Relaxed structures: Fm-3m Au(100) on Cmcm VB(010)

1 cell of Au(100) on 1 of VB(010), with [01-1] along [001]; the film is strained by +4.2% and +1.7% in the plane and −5.3% along its normal. The learned potential PET-MAD placed the film on the substrate, for up to three pairs of terminations. DFT then relaxed up to 6 Å on each side of the interface, with the rest of the substrate held and the rest of the film rigid, and the same atoms of each slab alone.

The interface (6 Au, 6 B and 6 V atoms), relaxed in r2SCAN+rVV10:
18
Lattice="2.9552 0 0 0 3.0308 0 0 0 35.84" pbc="T T F"
V 2.216 0 7.032
B 0.739 1.512 7.599
B 2.216 1.516 8.605
V 0.739 0 9.287
V 2.216 1.516 10.925
B 0.739 0 11.592
B 2.216 0 12.598
V 0.739 1.516 13.265
V 2.217 3.031 14.921
B 0.739 1.515 15.604
B 2.217 1.515 16.543
V 0.739 0 17.267
Au 2.217 1.515 19.077
Au 0.74 0 21.023
Au 2.218 1.516 22.989
Au 0.74 0 24.947
Au 2.218 1.512 26.913
Au 0.744 3.029 28.838

The slab of Cmcm VB(010) alone (6 B and 6 V atoms), relaxed in r2SCAN+rVV10:
12
Lattice="2.9552 0 0 0 3.0308 0 0 0 24" pbc="T T F"
V 2.216 0 6.937
B 0.739 1.512 7.504
B 2.216 1.516 8.51
V 0.739 0 9.192
V 2.216 1.516 10.83
B 0.739 0 11.496
B 2.216 0 12.502
V 0.739 1.516 13.173
V 2.216 0 14.831
B 0.739 1.515 15.509
B 2.216 1.515 16.508
V 0.739 0 17.12

The strained slab of Fm-3m Au(100) alone (6 Au atoms), relaxed in r2SCAN+rVV10:
6
Lattice="2.9552 0 0 0 3.0308 0 0 0 23.04" pbc="T T F"
Au 2.221 1.518 6.751
Au 0.743 0.003 8.629
Au 2.22 1.518 10.567
Au 0.741 0.002 12.498
Au 2.219 1.514 14.465
Au 0.745 3.031 16.39

The interface (6 Au, 6 B and 6 V atoms), relaxed in r2SCAN+rVV10:
18
Lattice="2.9552 0 0 0 3.0308 0 0 0 35.84" pbc="T T F"
B 2.22 3.029 6.837
V 0.741 1.515 7.186
V 2.217 3.03 8.944
B 0.739 1.514 9.566
B 2.216 1.515 10.595
V 0.739 0 11.269
V 2.216 1.516 12.897
B 0.739 0.001 13.574
B 2.216 0.001 14.597
V 0.739 1.516 15.264
V 2.216 0.001 16.882
B 0.738 1.517 17.496
Au 2.216 1.517 19.216
Au 0.737 0.004 21.191
Au 2.213 1.521 23.152
Au 0.735 0.006 25.099
Au 2.212 1.518 27.066
Au 0.738 0.004 28.99

The slab of Cmcm VB(010) alone (6 B and 6 V atoms), relaxed in r2SCAN+rVV10:
12
Lattice="2.9552 0 0 0 3.0308 0 0 0 24" pbc="T T F"
B 2.22 3.029 6.748
V 0.741 1.515 7.098
V 2.217 3.03 8.855
B 0.739 1.514 9.477
B 2.216 1.515 10.506
V 0.739 0 11.18
V 2.217 1.515 12.81
B 0.739 0 13.486
B 2.217 0 14.525
V 0.739 1.515 15.146
V 2.217 0 16.886
B 0.739 1.515 17.327
